Relaxed surfaces of CuPtCo2 (R-3m)

Miller indices refer to the conventional cell with roughly a = 5.2 Å, c = 74.9 Å. A slab's termination, or an adsorbate's site, needn't be the most stable one. Unless it was free, the lattice is the bulk crystal's, which may come from another functional.

A (0001) slab (24 Co, 12 Cu and 12 Pt atoms, net moment 47.1 μB), relaxed in RPBE:
48
Lattice="5.2841 0 0 -2.6421 4.5762 0 0 0 37.5224" pbc="T T F"
Pt 0 0 7.159
Cu 2.642 0.009 7.154
Cu 1.328 2.284 7.154
Cu 3.956 2.284 7.154
Cu 1.317 0.76 9.298
Cu 3.967 0.76 9.298
Cu 2.642 3.056 9.298
Pt 0 3.051 9.395
Co 0 1.434 11.498
Pt 2.642 1.525 11.469
Co -1.4 3.859 11.498
Co 1.4 3.859 11.498
Co 1.253 0.723 13.532
Co 4.031 0.723 13.532
Co 2.642 3.13 13.532
Pt 0 3.051 13.566
Co 0 1.44 15.639
Pt 2.642 1.525 15.625
Co -1.395 3.856 15.639
Co 1.395 3.856 15.639
Co 1.251 0.722 17.715
Co 4.033 0.722 17.715
Pt 0 3.051 17.723
Co 2.642 3.132 17.715
Co 0 1.444 19.807
Pt 2.642 1.525 19.799
Co -1.391 3.854 19.807
Co 1.391 3.854 19.807
Co 1.247 0.72 21.883
Co 4.037 0.72 21.883
Pt 0 3.051 21.898
Co 2.642 3.136 21.883
Co 0 1.446 23.99
Pt 2.642 1.525 23.956
Co -1.389 3.853 23.99
Co 1.389 3.853 23.99
Co 1.242 0.717 26.025
Co 4.042 0.717 26.025
Co 2.642 3.142 26.025
Pt 0 3.051 26.053
Pt 2.642 1.525 28.127
Cu 0 1.521 28.224
Cu -1.325 3.816 28.224
Cu 1.325 3.816 28.224
Pt 0 0 30.363
Cu -1.314 2.292 30.369
Cu 1.314 2.292 30.369
Cu 0 4.568 30.369

A (0001) slab with C added as an adsorbate (1 C, 24 Co, 12 Cu and 12 Pt atoms, net moment 47 μB), relaxed in RPBE with the first 40 atoms held:
49
Lattice="5.2841 0 0 -2.6421 4.5762 0 0 0 37.5224" pbc="T T F"
Pt 0 0 5.909
Cu 2.642 0.009 5.904
Cu 1.328 2.284 5.904
Cu 3.956 2.284 5.904
Cu 1.317 0.76 8.048
Cu 3.967 0.76 8.048
Cu 2.642 3.056 8.048
Pt 0 3.051 8.145
Co 0 1.434 10.248
Pt 2.642 1.525 10.219
Co -1.4 3.859 10.248
Co 1.4 3.859 10.248
Co 1.253 0.723 12.282
Co 4.031 0.723 12.282
Pt 0 3.051 12.316
Co 2.642 3.13 12.282
Co 0 1.44 14.389
Pt 2.642 1.525 14.375
Co -1.395 3.856 14.389
Co 1.395 3.856 14.389
Co 1.251 0.722 16.465
Co 4.033 0.722 16.465
Pt 0 3.051 16.473
Co 2.642 3.132 16.465
Pt 2.642 1.525 18.549
Co 0 1.444 18.557
Co -1.391 3.854 18.557
Co 1.391 3.854 18.557
Co 1.247 0.72 20.633
Co 4.037 0.72 20.633
Pt 0 3.051 20.648
Co 2.642 3.136 20.633
Co 0 1.446 22.74
Pt 2.642 1.525 22.706
Co -1.389 3.853 22.74
Co 1.389 3.853 22.74
Co 1.242 0.717 24.775
Co 4.042 0.717 24.775
Pt 0 3.051 24.803
Co 2.642 3.142 24.775
Pt 2.644 1.527 26.929
Cu 1.339 3.824 26.949
Cu 0.015 1.522 26.967
Cu -1.316 3.828 26.967
Cu -1.248 2.33 29.079
Pt 0.055 0.032 29.166
Cu 2.636 0.038 29.217
Cu 1.351 2.264 29.217
C 1.417 3.869 30.273

A (0001) slab with C added as an adsorbate (1 C, 24 Co, 12 Cu and 12 Pt atoms, net moment 47.1 μB), relaxed in RPBE with the first 40 atoms held:
49
Lattice="5.2841 0 0 -2.6421 4.5762 0 0 0 37.5224" pbc="T T F"
Pt 0 0 5.909
Cu 2.642 0.009 5.904
Cu 1.328 2.284 5.904
Cu 3.956 2.284 5.904
Cu 1.317 0.76 8.048
Cu 3.967 0.76 8.048
Cu 2.642 3.056 8.048
Pt 0 3.051 8.145
Co 0 1.434 10.248
Pt 2.642 1.525 10.219
Co -1.4 3.859 10.248
Co 1.4 3.859 10.248
Co 1.253 0.723 12.282
Co 4.031 0.723 12.282
Pt 0 3.051 12.316
Co 2.642 3.13 12.282
Co 0 1.44 14.389
Pt 2.642 1.525 14.375
Co -1.395 3.856 14.389
Co 1.395 3.856 14.389
Co 1.251 0.722 16.465
Co 4.033 0.722 16.465
Pt 0 3.051 16.473
Co 2.642 3.132 16.465
Pt 2.642 1.525 18.549
Co 0 1.444 18.557
Co -1.391 3.854 18.557
Co 1.391 3.854 18.557
Co 1.247 0.72 20.633
Co 4.037 0.72 20.633
Pt 0 3.051 20.648
Co 2.642 3.136 20.633
Co 0 1.446 22.74
Pt 2.642 1.525 22.706
Co -1.389 3.853 22.74
Co 1.389 3.853 22.74
Co 1.242 0.717 24.775
Co 4.042 0.717 24.775
Pt 0 3.051 24.803
Co 2.642 3.142 24.775
Pt 2.641 1.525 26.878
Cu 0.006 1.512 26.966
Cu -1.329 3.826 26.966
Cu 1.31 3.807 26.995
Cu -1.239 2.335 29.074
Pt 0.087 0.05 29.177
Cu 2.781 0.051 29.236
Cu 1.434 2.383 29.236
C 1.351 0.78 30.315

A (0001) slab with CH3 added as an adsorbate (1 C, 24 Co, 12 Cu, 3 H and 12 Pt atoms, net moment 46.8 μB), relaxed in RPBE with the first 40 atoms held:
52
Lattice="5.2841 0 0 -2.6421 4.5762 0 0 0 37.5224" pbc="T T F"
Pt 0 0 5.909
Cu 2.642 0.009 5.904
Cu 1.328 2.284 5.904
Cu 3.956 2.284 5.904
Cu 1.317 0.76 8.048
Cu 3.967 0.76 8.048
Cu 2.642 3.056 8.048
Pt 0 3.051 8.145
Co 0 1.434 10.248
Pt 2.642 1.525 10.219
Co -1.4 3.859 10.248
Co 1.4 3.859 10.248
Co 1.253 0.723 12.282
Co 4.031 0.723 12.282
Pt 0 3.051 12.316
Co 2.642 3.13 12.282
Co 0 1.44 14.389
Pt 2.642 1.525 14.375
Co -1.395 3.856 14.389
Co 1.395 3.856 14.389
Co 1.251 0.722 16.465
Co 4.033 0.722 16.465
Pt 0 3.051 16.473
Co 2.642 3.132 16.465
Pt 2.642 1.525 18.549
Co 0 1.444 18.557
Co -1.391 3.854 18.557
Co 1.391 3.854 18.557
Co 1.247 0.72 20.633
Co 4.037 0.72 20.633
Pt 0 3.051 20.648
Co 2.642 3.136 20.633
Co 0 1.446 22.74
Pt 2.642 1.525 22.706
Co -1.389 3.853 22.74
Co 1.389 3.853 22.74
Co 1.242 0.717 24.775
Co 4.042 0.717 24.775
Pt 0 3.051 24.803
Co 2.642 3.142 24.775
Pt 2.642 1.525 26.881
Cu 0 1.499 26.987
Cu -1.344 3.826 26.987
Cu 1.343 3.826 26.987
Cu -1.314 2.292 29.089
Cu 1.313 2.292 29.089
Cu -0.001 4.567 29.089
Pt 5.283 0 29.318
C 2.638 4.574 31.422
H 0.891 0.514 31.792
H 4.384 0.514 31.79
H 2.638 3.54 31.79
